Relaxed structures from a DFT study of W on Sc's site in ScAl7N8 (Cm)

They can include metastable forms and reference structures, such as a clean host or a free molecule. Learned potentials proposed many of the starting structures, and made any amorphous part.

A periodic cell (Al28N32Sc3W, charge +3), relaxed in r2SCAN:
64
Lattice="-5.0116 6.3218 5.4805 5.0116 6.3218 -5.4805 -5.0257 6.3218 -5.484" pbc="T T T"
Al 0.048 11.071 -8.159
N -0.627 9.51 -7.451
Al -2.506 9.494 -7.337
Al -2.456 12.643 -7.301
N -0.531 12.643 -7.296
W -5.013 6.324 -5.478
N -3.145 6.321 -5.484
Al 0.015 6.321 -5.465
N 1.968 6.322 -5.467
Al -4.954 9.527 -5.507
N -3.031 9.485 -5.473
Sc -0.024 9.495 -5.491
N 2.067 9.463 -5.475
N -2.97 12.643 -5.486
Al -4.954 15.758 -5.507
N -3.031 15.802 -5.472
N -5.558 7.857 -4.579
N -5.559 17.43 -4.58
N -0.614 7.801 -4.513
Al 2.466 7.903 -4.543
Al -2.465 7.958 -4.499
N -5.601 10.927 -4.492
Al -2.471 11.097 -4.535
N -0.586 11.17 -4.46
Al -2.471 14.19 -4.535
N -5.601 14.359 -4.493
N -3.082 4.728 -2.725
Al 0.029 4.775 -2.743
N 1.948 4.758 -2.74
Al -4.963 7.894 -2.678
N -3.081 7.915 -2.725
Al 0.029 7.868 -2.743
N 1.948 7.886 -2.74
Al -4.98 11.031 -2.739
Al 0.062 11.016 -2.745
N -3.063 11.059 -2.716
N -3.063 14.228 -2.716
Al -4.981 14.256 -2.739
N -5.638 9.454 -1.97
N -0.615 6.322 -1.934
Al -7.517 9.471 -1.856
Al -7.445 12.643 -1.913
Al -2.437 3.154 -1.818
N -0.52 3.168 -1.827
Al -2.492 6.321 -1.833
Al -2.437 9.489 -1.819
N -0.519 9.475 -1.827
N -5.558 12.643 -1.825
Al -2.592 12.644 -1.829
N -0.567 12.642 -1.767
Al -4.964 6.322 0.046
N -3.012 6.321 0.021
Sc -0.02 6.321 0.014
Sc -5.035 9.469 -0.011
N -2.944 9.502 0.005
Al -2.458 4.716 0.935
Al -2.458 7.927 0.936
Al -2.547 11.061 0.938
N -5.597 7.795 1.021
Al -7.477 11.007 0.981
N -5.626 11.164 0.967
Al -4.95 7.948 2.736
N -3.068 4.751 2.761
N -3.069 7.891 2.761

A periodic cell (Al28N32Sc3W, charge +1, atomic moments summing to 1.8 μB), relaxed in r2SCAN:
64
Lattice="-5.0116 6.3218 5.4805 5.0116 6.3218 -5.4805 -5.0257 6.3218 -5.484" pbc="T T T"
Al 0.049 11.051 -8.192
N -0.63 9.496 -7.433
Al -2.51 9.488 -7.329
Al -2.448 12.643 -7.31
N -0.526 12.644 -7.308
N -3.076 6.322 -5.478
Al 0.046 6.322 -5.458
N 2.044 6.321 -5.467
Al -4.957 9.506 -5.475
N -3.024 9.486 -5.471
Sc -0.026 9.482 -5.486
N 2.056 9.477 -5.48
N -2.955 12.643 -5.487
Al -4.957 15.78 -5.475
N -3.023 15.801 -5.47
N -0.602 7.794 -4.505
Al -2.492 7.889 -4.536
Al 2.533 7.934 -4.527
N -5.579 7.982 -4.51
N -5.603 10.957 -4.496
Al -2.467 11.083 -4.538
N -0.585 11.16 -4.482
Al -2.467 14.204 -4.538
N -5.602 14.329 -4.496
N -5.579 17.305 -4.51
N -3.07 4.727 -2.721
Al 0.022 4.765 -2.738
N 1.936 4.755 -2.73
Al -4.963 7.914 -2.711
N -3.071 7.917 -2.721
Al 0.022 7.877 -2.738
N 1.936 7.888 -2.73
Al -4.993 11.04 -2.735
N -3.079 11.05 -2.725
Al 0.058 11.055 -2.744
Al -4.993 14.246 -2.735
N -3.079 14.236 -2.724
N -5.641 9.469 -1.952
N -0.621 6.321 -1.934
Al -2.535 12.643 -1.864
N -0.607 12.643 -1.918
Al -2.436 3.158 -1.823
N -0.516 3.158 -1.824
Al -2.501 6.322 -1.837
Al -7.522 9.477 -1.848
Al -2.436 9.485 -1.822
N -0.516 9.485 -1.824
Al -7.479 12.643 -1.83
N -5.55 12.643 -1.812
Al -4.975 6.321 0.032
N -3.024 6.321 0.018
Sc -0.003 6.322 0.003
Sc -5.038 9.483 -0.004
N -2.956 9.487 0.001
W -0.128 12.645 -0.004
Al -2.46 4.725 0.939
Al -2.459 7.917 0.939
Al -7.504 11.077 0.944
N -5.596 7.803 0.999
Al -2.48 11.03 0.954
N -5.614 11.171 0.976
Al -4.954 7.909 2.737
N -3.063 4.751 2.756
N -3.063 7.892 2.756

A periodic cell (Al28N32Sc3W, charge -1), relaxed in r2SCAN:
64
Lattice="-5.0116 6.3218 5.4805 5.0116 6.3218 -5.4805 -5.0257 6.3218 -5.484" pbc="T T T"
Al 0.083 11.036 -8.192
N -0.607 9.483 -7.412
Al -2.487 9.499 -7.339
Al -2.412 12.643 -7.344
N -0.492 12.643 -7.306
N -3.163 6.322 -5.468
Al 0.017 6.322 -5.462
W 4.536 6.318 -5.456
Al -4.922 9.51 -5.469
N -2.992 9.507 -5.482
Sc -0.001 9.451 -5.469
N 2.08 9.464 -5.472
Sc -4.982 12.643 -5.49
N -2.909 12.645 -5.497
Al -4.922 15.775 -5.469
N -2.993 15.78 -5.484
Al 2.635 7.876 -4.552
N -0.643 7.79 -4.495
Al -2.548 7.861 -4.549
N -5.516 8.091 -4.453
N -5.582 10.983 -4.504
Al -2.433 11.084 -4.537
N -0.552 11.149 -4.493
Al -2.432 14.206 -4.537
N -5.583 14.303 -4.503
N -5.516 17.194 -4.452
Al 0.035 4.766 -2.754
Al 0.036 7.876 -2.754
N -3.039 4.72 -2.693
N 1.95 4.759 -2.746
Al -4.928 7.929 -2.712
N -3.039 7.923 -2.693
N 1.95 7.883 -2.745
Al -4.987 11.051 -2.734
N -3.075 11.051 -2.734
Al 0.081 11.07 -2.736
Al -4.988 14.236 -2.732
N -3.077 14.235 -2.735
N -0.61 12.643 -2.013
N -0.6 6.321 -1.933
Al -7.496 9.466 -1.86
N -5.616 9.482 -1.932
Al -2.412 3.139 -1.809
N -0.493 3.162 -1.827
Al -2.478 6.321 -1.832
Al -2.411 9.503 -1.808
N -0.492 9.482 -1.828
Al -7.525 12.644 -1.783
N -5.585 12.643 -1.82
Al -2.489 12.643 -1.848
Al -4.954 6.321 0.033
N -3.007 6.321 0.023
Sc -5.013 9.514 0.013
N -2.931 9.501 0.009
N -3.087 12.644 -0.025
Al -2.438 4.714 0.94
Al -2.439 7.927 0.939
Al -7.559 11.103 0.931
Al -2.376 11.089 0.927
N -5.563 7.815 0.987
N -5.654 11.176 0.984
Al -4.932 7.895 2.745
N -3.04 4.74 2.753
N -3.042 7.904 2.753

A periodic cell (Al28N32Sc3W, charge -1, atomic moments summing to 1.6 μB), relaxed in r2SCAN:
64
Lattice="-5.0116 6.3218 5.4805 5.0116 6.3218 -5.4805 -5.0257 6.3218 -5.484" pbc="T T T"
Al -0.01 11.101 -8.251
N -0.635 9.513 -7.447
Al -2.516 9.508 -7.338
Al -2.457 12.654 -7.296
N -0.535 12.654 -7.261
Al -2.518 15.799 -7.337
Al -0.092 6.331 -5.472
N 1.833 6.331 -5.474
Al -4.986 9.345 -5.468
N -3.006 9.533 -5.472
Sc -0.036 9.519 -5.487
N 2.033 9.47 -5.49
N -2.975 12.654 -5.475
N -3.011 15.778 -5.471
Al -4.988 15.956 -5.468
Al 2.495 7.863 -4.553
N -5.692 7.862 -4.509
N -0.589 7.855 -4.479
Al -2.466 7.961 -4.534
N -5.596 10.915 -4.532
Al -2.469 11.11 -4.527
N -0.584 11.185 -4.452
Al -2.469 14.199 -4.528
N -5.594 14.389 -4.532
N -5.679 17.449 -4.51
Al -5.024 7.885 -2.773
Al -4.982 11.027 -2.772
Al -4.98 14.28 -2.772
N -3.095 4.733 -2.731
Al 0.024 4.76 -2.717
N 1.919 4.775 -2.714
N -3.098 7.933 -2.728
Al 0.02 7.904 -2.72
N 1.914 7.888 -2.712
N -3.083 11.061 -2.725
Al 0.026 11.108 -2.673
N -3.082 14.249 -2.726
N -5.648 9.472 -1.965
Al -2.519 6.333 -1.856
N -0.64 6.332 -1.939
Al -7.412 12.651 -1.946
N -5.525 12.654 -1.912
Al -2.45 3.162 -1.821
N -0.538 3.169 -1.823
Al -2.449 9.504 -1.824
N -0.538 9.496 -1.823
Al -2.553 12.655 -1.788
N -0.671 12.656 -1.847
W -9.525 12.661 -0.114
N -3.007 6.332 0.013
Sc -0.027 6.329 0.007
Sc -5.035 9.465 -0.01
N -2.968 9.517 -0.009
N -7.624 12.641 -0.048
Al -4.968 6.332 0.057
Al -2.452 4.697 0.916
Al -2.449 7.965 0.917
Al -2.507 11.126 0.927
N -5.594 7.804 1.027
Al -7.463 11.016 0.951
N -5.591 11.125 1.003
N -3.063 4.748 2.722
N -3.062 7.914 2.723
Al -4.985 7.88 2.807

A periodic cell (Al28N32Sc3W, charge -3), relaxed in r2SCAN:
64
Lattice="-5.0116 6.3218 5.4805 5.0116 6.3218 -5.4805 -5.0257 6.3218 -5.484" pbc="T T T"
Al 0.016 11.098 -8.216
N -0.617 9.54 -7.391
Al -2.482 9.519 -7.321
Al -2.432 12.644 -7.265
N -0.521 12.644 -7.211
Al -0.124 6.322 -5.46
Al -4.953 9.261 -5.541
N 2.055 9.433 -5.497
N -2.983 9.495 -5.457
Sc -5.016 12.644 -5.471
N -2.982 15.794 -5.457
Al -4.952 16.026 -5.542
N -2.885 6.322 -5.397
N 1.807 6.322 -5.415
Sc -0.022 9.497 -5.44
N -2.93 12.644 -5.438
N -5.558 10.891 -4.581
N -5.558 14.397 -4.58
N -0.615 7.823 -4.473
Al -2.504 7.881 -4.528
Al 2.552 7.858 -4.531
Al -2.451 11.079 -4.477
Al -2.45 14.209 -4.477
N -5.624 7.882 -4.449
N -0.543 11.16 -4.388
N -5.625 17.405 -4.448
Al -5.096 10.998 -2.774
Al -5.096 14.29 -2.774
N -3.096 4.737 -2.706
Al 0.02 4.776 -2.731
N 1.93 4.786 -2.695
Al -4.995 7.868 -2.736
N -3.096 7.908 -2.706
Al 0.02 7.869 -2.73
N 1.93 7.859 -2.696
N -3.196 11.011 -2.732
N -3.195 14.277 -2.731
Al 0.159 11.068 -2.567
N -1.072 12.643 -2.033
N -0.569 3.236 -1.867
N -0.629 6.322 -1.926
N -5.628 9.426 -1.911
N -0.569 9.409 -1.867
N -5.574 12.644 -1.865
Al -2.462 3.153 -1.839
Al -2.508 6.322 -1.842
Al -7.493 9.448 -1.84
Al -2.462 9.492 -1.839
Al -7.76 12.644 -1.811
Al -2.862 12.644 -1.807
W -0.044 12.644 -0.554
N -2.991 6.322 0.022
Sc -5.034 9.469 0.041
N -2.957 9.533 -0.017
Al -4.957 6.322 0.12
Al -2.397 4.668 0.888
Al -2.397 7.976 0.888
Al -2.46 11.108 0.95
Al -7.516 11.085 0.953
N -5.626 11.143 1.007
N -5.555 7.806 1.093
N -2.929 4.641 2.658
N -2.928 8.004 2.658
Al -4.851 7.899 2.914

A periodic cell (Al28N32Sc3W, charge -2, atomic moments summing to 0.7 μB), relaxed in r2SCAN:
64
Lattice="-5.0116 6.3218 5.4805 5.0116 6.3218 -5.4805 -5.0257 6.3218 -5.484" pbc="T T T"
Al 0.014 11.095 -8.214
N -0.628 9.529 -7.403
Al -2.497 9.515 -7.321
Al -2.439 12.644 -7.272
Al -2.497 15.774 -7.321
N -0.527 12.644 -7.226
Al -0.096 6.322 -5.456
Al -4.973 9.322 -5.5
N 2.061 9.437 -5.487
N -3.009 9.487 -5.458
Sc -0.017 9.485 -5.458
Sc -5.028 12.643 -5.467
N -3.009 15.801 -5.458
Al -4.973 15.965 -5.499
N -2.908 6.322 -5.388
N 1.834 6.322 -5.434
N -2.946 12.644 -5.447
N -5.578 10.905 -4.552
N -5.578 14.382 -4.552
N -0.617 7.821 -4.474
N -5.605 7.875 -4.465
Al -2.503 7.886 -4.513
Al 2.56 7.859 -4.532
Al -2.467 11.077 -4.497
Al -2.466 14.211 -4.496
N -5.604 17.412 -4.464
N -0.563 11.152 -4.428
Al -5.075 11.011 -2.758
Al -5.075 14.277 -2.758
N -3.095 4.731 -2.696
Al 0.022 4.774 -2.728
N 1.931 4.783 -2.705
Al -4.997 7.871 -2.734
N -3.095 7.914 -2.697
Al 0.022 7.871 -2.728
N 1.931 7.863 -2.705
N -3.169 11.024 -2.726
N -3.169 14.264 -2.726
Al 0.113 11.056 -2.642
N -0.96 12.642 -2.057
N -0.631 6.323 -1.922
N -5.639 9.437 -1.922
N -5.6 12.644 -1.854
Al -2.458 3.153 -1.828
N -0.554 3.213 -1.848
Al -2.511 6.322 -1.835
N -0.553 9.433 -1.848
Al -2.458 9.492 -1.828
Al -7.686 12.645 -1.808
Al -2.776 12.644 -1.813
N -3.005 6.322 0.027
Sc -5.028 9.481 0.023
N -2.951 9.53 -0.007
Al -4.969 6.323 0.092
Al -2.421 4.68 0.906
Al -2.421 7.965 0.905
Al -2.451 11.107 0.948
Al -7.514 11.08 0.969
N -5.628 11.145 1.007
N -5.574 7.814 1.055
N -2.982 4.663 2.682
N -2.981 7.983 2.681
Al -4.897 7.91 2.841
W -4.982 6.323 4.965

A periodic cell (Al28N32Sc3W, charge -2, atomic moments summing to 2.2 μB), relaxed in r2SCAN:
64
Lattice="-5.0116 6.3218 5.4805 5.0116 6.3218 -5.4805 -5.0257 6.3218 -5.484" pbc="T T T"
Al 0.013 11.075 -8.223
N -0.641 9.517 -7.413
Al -2.513 9.498 -7.33
Al -2.442 12.644 -7.286
N -0.53 12.644 -7.263
Al -2.512 15.79 -7.33
Al -0.083 6.322 -5.457
Al -4.975 9.376 -5.49
N 2.058 9.447 -5.491
N -3.014 9.491 -5.46
Sc -0.017 9.492 -5.467
Sc -5.03 12.644 -5.475
N -2.95 12.644 -5.462
N -3.013 15.797 -5.46
Al -4.974 15.912 -5.49
N 1.867 6.322 -5.45
N -2.833 6.322 -5.344
N -0.592 7.831 -4.471
N -5.608 7.923 -4.483
Al -2.476 7.904 -4.501
Al 2.549 7.875 -4.542
N -5.595 10.927 -4.546
Al -2.463 11.081 -4.506
N -0.57 11.153 -4.452
Al -2.463 14.207 -4.506
N -5.594 14.361 -4.546
N -5.608 17.365 -4.483
Al -5.075 11.028 -2.753
Al -5.075 14.26 -2.753
N -3.095 4.721 -2.697
Al 0.025 4.757 -2.724
N 1.932 4.776 -2.711
Al -4.998 7.891 -2.743
N -3.095 7.924 -2.697
Al 0.025 7.887 -2.724
N 1.932 7.869 -2.711
N -3.172 11.028 -2.736
N -3.172 14.26 -2.736
Al 0.067 11.123 -2.623
N -0.914 12.644 -2.062
N -0.631 6.322 -1.931
N -5.653 9.449 -1.933
Al -2.46 3.142 -1.829
N -0.553 3.184 -1.84
Al -2.514 6.322 -1.842
Al -2.46 9.502 -1.829
N -0.553 9.46 -1.84
Al -7.692 12.644 -1.778
N -5.609 12.644 -1.844
Al -2.71 12.644 -1.835
N -3.018 6.322 0.015
Sc -5.028 9.474 0.013
N -2.954 9.519 -0.011
Al -4.98 6.322 0.071
Al -2.443 4.694 0.912
Al -2.443 7.951 0.912
Al -2.462 11.091 0.939
N -5.581 7.813 1.028
Al -7.488 11.063 0.979
N -5.604 11.136 1.01
N -3.018 4.684 2.687
N -3.018 7.961 2.686
Al -4.944 7.843 2.858
W -4.901 6.323 5.144

A periodic cell (Al28N32Sc3W, charge -2, atomic moments summing to 3.6 μB), relaxed in r2SCAN:
64
Lattice="-5.0116 6.3218 5.4805 5.0116 6.3218 -5.4805 -5.0257 6.3218 -5.484" pbc="T T T"
Al 0.009 11.113 -8.282
N -0.64 9.517 -7.448
Al -2.518 9.495 -7.337
Al -2.464 12.644 -7.291
N -0.552 12.644 -7.256
Al -2.518 15.794 -7.337
W -4.694 6.322 -5.478
Al -0.141 6.322 -5.471
N 1.813 6.322 -5.466
Al -4.984 9.364 -5.48
N -3.005 9.513 -5.465
Sc -0.061 9.517 -5.485
N 2.006 9.474 -5.491
N -2.973 12.644 -5.463
N -3.005 15.775 -5.465
Al -4.984 15.924 -5.48
Al 2.462 7.875 -4.555
Al -2.489 7.9 -4.535
N -0.587 7.855 -4.47
N -5.736 7.956 -4.502
N -5.605 10.923 -4.54
Al -2.468 11.092 -4.51
Al -2.468 14.196 -4.51
N -5.605 14.365 -4.54
N -5.736 17.332 -4.502
N -0.585 11.173 -4.432
Al -5.002 7.854 -2.802
Al -5.013 11.016 -2.77
Al -5.013 14.272 -2.77
N -3.083 4.715 -2.709
Al 0.004 4.748 -2.719
N 1.902 4.767 -2.705
N -3.083 7.93 -2.709
Al 0.004 7.896 -2.719
N 1.902 7.878 -2.705
N -3.116 11.042 -2.724
N -3.116 14.246 -2.724
Al 0.027 11.118 -2.62
N -5.652 9.45 -1.968
Al -2.528 6.322 -1.85
N -0.647 6.322 -1.934
Al -7.468 12.644 -1.878
N -5.543 12.644 -1.915
N -0.754 12.644 -1.887
Al -2.464 3.15 -1.817
N -0.555 3.168 -1.821
Al -2.464 9.494 -1.817
N -0.555 9.476 -1.821
Al -2.594 12.644 -1.798
N -3.025 6.322 0.017
Sc -0.026 6.322 0.007
Sc -5.072 9.45 -0.004
N -3.006 9.492 -0.011
N -7.606 12.644 -0.035
Al -4.986 6.322 0.069
Al -2.464 4.695 0.92
Al -2.464 7.949 0.92
Al -7.501 11.067 0.946
Al -2.55 11.091 0.925
N -5.597 7.793 1.048
N -5.599 11.111 1.011
N -3.062 4.737 2.72
N -3.061 7.908 2.72
Al -4.985 7.848 2.86

A periodic cell (Al28N32Sc3W, atomic moments summing to 2.4 μB), relaxed in r2SCAN:
64
Lattice="-5.0116 6.3218 5.4805 5.0116 6.3218 -5.4805 -5.0257 6.3218 -5.484" pbc="T T T"
Al 0.047 11.071 -8.193
N -0.623 9.498 -7.421
Al -2.501 9.487 -7.321
Al -2.432 12.643 -7.295
N -0.517 12.644 -7.271
Al 0.031 6.321 -5.454
N 2.001 6.321 -5.473
Al -4.957 9.43 -5.464
N -3.013 9.477 -5.463
Sc 0.004 9.47 -5.484
N 2.086 9.461 -5.472
Sc -5.016 12.644 -5.471
N -2.941 12.643 -5.472
N -3.013 15.81 -5.463
Al -4.958 15.857 -5.464
N -2.984 6.322 -5.449
N -0.585 7.802 -4.49
N -5.56 7.915 -4.473
Al -2.476 7.884 -4.521
Al 2.577 7.9 -4.523
N -5.583 10.936 -4.512
Al -2.455 11.072 -4.536
N -0.567 11.143 -4.489
Al -2.455 14.215 -4.537
N -5.584 14.352 -4.513
N -5.561 17.371 -4.473
N -3.064 4.728 -2.706
Al 0.039 4.768 -2.729
N 1.949 4.76 -2.719
Al -4.965 7.894 -2.713
N -3.064 7.915 -2.706
Al 0.038 7.875 -2.729
N 1.949 7.882 -2.719
Al -4.999 11.028 -2.745
N -3.091 11.037 -2.733
Al 0.068 11.041 -2.738
Al -4.999 14.259 -2.746
N -3.091 14.25 -2.733
N -0.697 12.644 -2.05
N -0.609 6.321 -1.922
N -5.635 9.467 -1.941
Al -2.592 12.643 -1.871
Al -2.428 3.158 -1.82
N -0.515 3.172 -1.824
Al -2.489 6.322 -1.833
Al -7.513 9.478 -1.841
Al -2.429 9.485 -1.82
N -0.515 9.47 -1.824
Al -7.479 12.643 -1.808
N -5.539 12.643 -1.827
W -0.048 12.643 -0.229
Al -4.963 6.321 0.047
N -3.005 6.321 0.026
Sc -5.009 9.495 -0.003
N -2.927 9.504 0.009
Al -2.436 4.714 0.938
Al -2.437 7.928 0.938
N -5.579 7.822 0.991
Al -7.488 11.082 0.959
Al -2.435 11.064 0.957
N -5.598 11.163 0.991
N -3.044 4.749 2.748
Al -4.944 7.923 2.742
N -3.044 7.894 2.748

A periodic cell (Al28N32Sc3W, charge +2, atomic moments summing to 0.9 μB), relaxed in r2SCAN:
64
Lattice="-5.0116 6.3218 5.4805 5.0116 6.3218 -5.4805 -5.0257 6.3218 -5.484" pbc="T T T"
Al 0.039 11.055 -8.181
N -0.631 9.5 -7.443
Al -2.51 9.487 -7.334
Al -2.456 12.643 -7.307
N -0.533 12.643 -7.315
N -3.096 6.321 -5.459
Al 0.037 6.321 -5.462
N 2.004 6.321 -5.461
Al -4.951 9.536 -5.503
N -3.02 9.484 -5.472
Sc -0.024 9.494 -5.489
N 2.064 9.474 -5.477
N -2.965 12.643 -5.488
Al -4.951 15.751 -5.503
N -3.019 15.803 -5.472
W 4.969 6.323 -5.443
N -5.555 7.951 -4.573
N -5.557 17.336 -4.574
N -0.599 7.802 -4.513
Al -2.466 7.92 -4.511
Al 2.499 7.919 -4.539
N -5.605 10.95 -4.493
Al -2.469 11.09 -4.534
N -0.585 11.168 -4.47
Al -2.469 14.197 -4.534
N -5.605 14.337 -4.494
N -3.084 4.728 -2.725
Al 0.029 4.77 -2.745
N 1.947 4.755 -2.738
Al -4.972 7.909 -2.7
N -3.084 7.915 -2.725
Al 0.028 7.874 -2.744
N 1.947 7.887 -2.738
Al -4.988 11.04 -2.737
N -3.074 11.052 -2.719
Al 0.051 11.052 -2.736
Al -4.988 14.247 -2.737
N -3.075 14.235 -2.72
N -5.642 9.464 -1.962
N -0.619 6.322 -1.936
Al -7.521 9.478 -1.854
Al -7.462 12.644 -1.852
Al -2.439 3.158 -1.823
N -0.519 3.166 -1.834
Al -2.5 6.321 -1.837
Al -2.439 9.484 -1.822
N -0.519 9.477 -1.833
N -5.551 12.643 -1.815
Al -2.562 12.644 -1.843
N -0.616 12.643 -1.826
Al -4.973 6.321 0.034
N -3.023 6.321 0.017
Sc -0.014 6.322 0.008
Sc -5.036 9.47 -0.009
N -2.948 9.49 0.004
Al -2.462 4.726 0.945
Al -2.462 7.917 0.945
Al -2.513 11.044 0.942
N -5.597 7.796 1.01
Al -7.478 11.045 0.97
N -5.611 11.162 0.967
Al -4.961 7.912 2.745
N -3.072 4.758 2.768
N -3.072 7.885 2.768

A periodic cell (Al28N32Sc3W, atomic moments summing to 2.4 μB), relaxed in r2SCAN:
64
Lattice="-5.0116 6.3218 5.4805 5.0116 6.3218 -5.4805 -5.0257 6.3218 -5.484" pbc="T T T"
Al 0.035 11.063 -8.173
N -0.619 9.494 -7.405
Al -2.501 9.488 -7.316
Al -2.431 12.643 -7.303
N -0.512 12.65 -7.278
W -4.912 18.771 -5.601
Al 0.035 6.328 -5.469
N 1.973 6.319 -5.472
N -2.911 6.353 -5.479
Al -4.969 9.455 -5.467
N -3.015 9.492 -5.464
Sc 0.017 9.494 -5.461
N 2.095 9.469 -5.492
N -2.94 12.64 -5.481
Sc -5.017 12.663 -5.487
N -2.98 15.788 -5.483
Al -4.943 15.884 -5.508
N -5.546 7.908 -4.551
Al 2.6 7.891 -4.559
N -0.577 7.808 -4.507
Al -2.453 7.922 -4.522
N -5.575 10.96 -4.521
Al -2.441 11.084 -4.53
Al -2.452 14.201 -4.542
N -5.579 14.369 -4.519
N -0.554 11.162 -4.446
N -5.637 17.33 -4.442
Al -4.973 7.895 -2.766
Al 0.048 7.869 -2.75
Al -4.975 11.038 -2.758
Al -4.984 14.267 -2.754
N -3.072 4.732 -2.741
Al 0.037 4.765 -2.735
N 1.94 4.756 -2.712
N -3.074 7.914 -2.728
N 1.963 7.875 -2.745
N -3.067 11.057 -2.724
Al 0.072 11.081 -2.651
N -3.079 14.25 -2.739
N -5.622 9.466 -1.976
Al -2.493 6.326 -1.851
N -0.613 6.32 -1.942
N -0.529 9.44 -1.851
Al -7.503 9.473 -1.871
Al -7.434 12.63 -1.858
N -0.652 12.705 -1.933
Al -2.425 3.161 -1.837
N -0.511 3.174 -1.831
Al -2.433 9.481 -1.83
N -5.523 12.648 -1.846
Al -2.546 12.661 -1.847
N -2.997 6.328 0.011
Sc -5.028 9.476 -0.027
N -2.95 9.497 -0.003
Al -4.954 6.318 0.053
Al -2.43 4.719 0.922
Al -2.434 7.936 0.933
Al -7.46 11.059 0.928
N -5.578 7.811 0.994
Al -2.503 11.061 0.955
N -5.581 11.157 0.974
N -3.029 4.746 2.727
Al -4.961 7.928 2.74
N -3.055 7.889 2.757

A periodic cell (Al28N32Sc3W, atomic moments summing to 0.9 μB), relaxed in r2SCAN:
64
Lattice="-5.0116 6.3218 5.4805 5.0116 6.3218 -5.4805 -5.0257 6.3218 -5.484" pbc="T T T"
Al 0.083 11.045 -8.204
N -0.609 9.491 -7.431
Al -2.489 9.491 -7.339
Al -2.421 12.643 -7.323
N -0.499 12.642 -7.31
Al 0.058 6.321 -5.458
N 2.039 6.323 -5.476
Al -4.929 9.49 -5.468
N -2.998 9.491 -5.479
Sc -0.008 9.466 -5.488
N 2.075 9.479 -5.485
Sc -4.994 12.644 -5.487
N -2.92 12.643 -5.492
Al -4.927 15.797 -5.466
N -2.995 15.793 -5.48
Al -2.505 7.866 -4.557
N -0.601 7.79 -4.502
Al 2.586 7.934 -4.54
N -5.556 8.031 -4.459
N -5.58 10.965 -4.507
Al -2.439 11.078 -4.543
N -0.557 11.151 -4.498
Al -2.438 14.208 -4.544
N -5.58 14.321 -4.507
N -5.532 17.267 -4.48
Al 0.087 11.048 -2.755
N -3.037 4.725 -2.712
Al 0.042 4.764 -2.747
N 1.956 4.758 -2.742
Al -4.93 7.919 -2.709
N -3.039 7.918 -2.715
Al 0.039 7.877 -2.744
N 1.952 7.886 -2.737
Al -4.981 11.042 -2.741
N -3.07 11.048 -2.736
Al -4.981 14.245 -2.741
N -3.068 14.238 -2.737
N -0.605 12.63 -2.004
N -0.596 6.319 -1.934
Al -7.497 9.473 -1.854
N -5.617 9.475 -1.943
Al -2.511 12.646 -1.875
Al -2.411 3.15 -1.823
N -0.492 3.153 -1.827
Al -2.474 6.321 -1.841
Al -2.41 9.491 -1.825
N -0.491 9.484 -1.827
Al -7.486 12.646 -1.804
N -5.543 12.642 -1.815
W -0.315 12.683 -0.06
Al -4.954 6.32 0.025
N -3.003 6.323 0.013
Sc -5.014 9.499 0.001
N -2.931 9.493 -0.006
N -8.117 12.643 -0.004
Al -2.435 4.725 0.933
Al -2.434 7.921 0.931
Al -2.4 11.041 0.937
Al -7.522 11.097 0.928
N -5.567 7.809 0.986
N -5.616 11.174 0.978
N -3.035 4.746 2.747
Al -4.925 7.903 2.733
N -3.036 7.895 2.743

A periodic cell (Al28N32Sc3W, charge -3), relaxed in r2SCAN:
64
Lattice="-5.0116 6.3218 5.4805 5.0116 6.3218 -5.4805 -5.0257 6.3218 -5.484" pbc="T T T"
Al 0.073 11.229 -8.364
N -0.571 9.55 -7.559
Al -2.434 9.533 -7.414
Al -2.44 12.661 -7.288
N -0.539 12.646 -7.17
Al -4.809 9.343 -5.575
Sc -0.226 9.526 -5.533
N 1.893 9.5 -5.524
N -2.782 9.631 -5.549
Sc -5.018 12.597 -5.478
N -2.95 12.675 -5.451
Al -4.955 15.846 -5.476
N -2.992 15.781 -5.468
W -5.033 6.837 -5.188
Al -2.717 7.868 -4.564
Al 2.194 7.894 -4.559
N -5.593 17.344 -4.622
N -0.61 7.804 -4.509
N -5.55 10.855 -4.549
Al -2.406 11.141 -4.509
Al -2.416 14.215 -4.502
N -5.571 14.318 -4.541
N -0.539 11.195 -4.408
Al 0.038 4.778 -2.78
N 1.958 4.797 -2.773
Al -4.85 7.787 -2.789
Al -4.972 10.986 -2.769
Al -4.961 14.262 -2.774
N -3.045 4.752 -2.739
Al -0.058 7.893 -2.728
N 1.837 7.872 -2.675
N -3.066 11.05 -2.724
Al 0.073 11.093 -2.661
N -3.055 14.232 -2.715
N -2.929 7.954 -2.589
N -5.585 9.413 -1.953
N -0.554 3.258 -1.875
N -0.599 6.303 -1.929
Al -7.483 9.438 -1.865
Al -7.457 12.631 -1.862
N -5.541 12.632 -1.915
Al -2.465 3.187 -1.82
Al -2.466 6.317 -1.826
Al -2.39 9.519 -1.783
N -0.496 9.495 -1.813
Al -2.476 12.634 -1.802
N -0.607 12.579 -1.836
N -7.873 12.572 -0.083
N -2.972 6.3 0.044
Sc -5.011 9.444 0.015
N -2.941 9.49 0.023
Al -5.108 12.631 -0.029
N -3.184 12.608 -0.027
Al -4.936 6.332 0.111
Al -2.438 4.643 0.919
Al -2.429 7.922 0.939
Al -7.495 11.088 0.918
Al -2.431 11.099 0.886
N -5.607 11.134 0.956
N -1.035 1.74 1.113
N -5.549 7.807 1.096
N -3.024 4.714 2.734
N -3.019 7.906 2.741
Al -4.937 7.867 2.988
